Relaxed crystal structures

Y2WO6 (P212121), relaxed in r2SCAN+rVV10:
{"group": "P2_12_12_1", "cell": {"a": 5.206, "b": 9.018, "c": 9.87}, "sites": [["Y", "4a", 0.0211, 0.1033, 0.466], ["Y", "4a", 0.0362, 0.2194, 0.8718], ["W", "4a", 0.0403, 0.4952, 0.3469], ["O", "4a", 0.0797, 0.8443, 0.0293], ["O", "4a", 0.1757, 0.9527, 0.2964], ["O", "4a", 0.1824, 0.6383, 0.8191], ["O", "4a", 0.1947, 0.6394, 0.2355], ["O", "4a", 0.2303, 0.1128, 0.0679], ["O", "4a", 0.2509, 0.4098, 0.9935]]}

Y2W3O12 (C2/c), relaxed in r2SCAN+rVV10:
{"group": "C2/c", "cell": {"a": 7.547, "b": 11.221, "c": 11.252, "beta": 109.16}, "sites": [["Y", "8f", 0.3335, 0.3763, 0.4069], ["W", "4e", 0, 0.1313, 0.25], ["W", "8f", 0.1471, 0.3906, 0.0543], ["O", "8f", 0.172, 0.0397, 0.2224], ["O", "8f", 0.1284, 0.2087, 0.3939], ["O", "8f", 0.2241, 0.3134, 0.2016], ["O", "8f", 0.3666, 0.453, 0.0432], ["O", "8f", 0.0528, 0.282, 0.9396], ["O", "8f", 0.0593, 0.4632, 0.4196]]}

Y2WO6 (C2/c), relaxed in r2SCAN+rVV10:
{"group": "C2/c", "cell": {"a": 16.165, "b": 10.977, "c": 5.337, "beta": 107.5}, "sites": [["Y", "4e", 0, 0.1069, 0.25], ["Y", "4e", 0, 0.6331, 0.25], ["Y", "8f", 0.1709, 0.1151, 0.8833], ["W", "8f", 0.1538, 0.3536, 0.434], ["O", "8f", 0.1033, 0.2801, 0.1181], ["O", "8f", 0.0761, 0.2366, 0.5781], ["O", "8f", 0.0796, 0.4665, 0.4838], ["O", "8f", 0.2344, 0.451, 0.3602], ["O", "8f", 0.2329, 0.2923, 0.7343], ["O", "8f", 0.0917, 0.0169, 0.0785]]}

Y2O2(O2) (P-3m1), relaxed in r2SCAN+rVV10:
{"group": "P-3m1", "cell": {"a": 3.693, "c": 6.858}, "sites": [["Y", "2d", "1/3", "2/3", 0.288], ["O", "2d", "1/3", "2/3", 0.6212], ["O", "2c", 0, 0, 0.1079]]}

Y2O2(O2) (P21/c), relaxed in r2SCAN+rVV10:
{"group": "P2_1/c", "cell": {"a": 6.206, "b": 3.891, "c": 6.392, "beta": 93.05}, "sites": [["Y", "4e", 0.2716, 0.0164, 0.6593], ["O", "4e", 0.6414, 0.0245, 0.6796], ["O", "4e", 0.046, 0.1428, 0.9409]]}

Y2(O2)3 (R-3c), relaxed in r2SCAN+rVV10:
{"group": "R-3c", "cell": {"a": 5.703, "c": 19.372}, "sites": [["Y", "12c", 0, 0, 0.3701], ["O", "36f", 0.3302, 0.0709, 0.2837]]}

Y2O2(O2) (C2/m), relaxed in r2SCAN+rVV10:
{"group": "C2/m", "cell": {"a": 5.505, "b": 5.235, "c": 5.693, "beta": 93.93}, "sites": [["Y", "4i", 0.7478, 0, 0.2971], ["O", "4h", 0, 0.2529, 0.5], ["O", "4g", 0, 0.1455, 0]]}
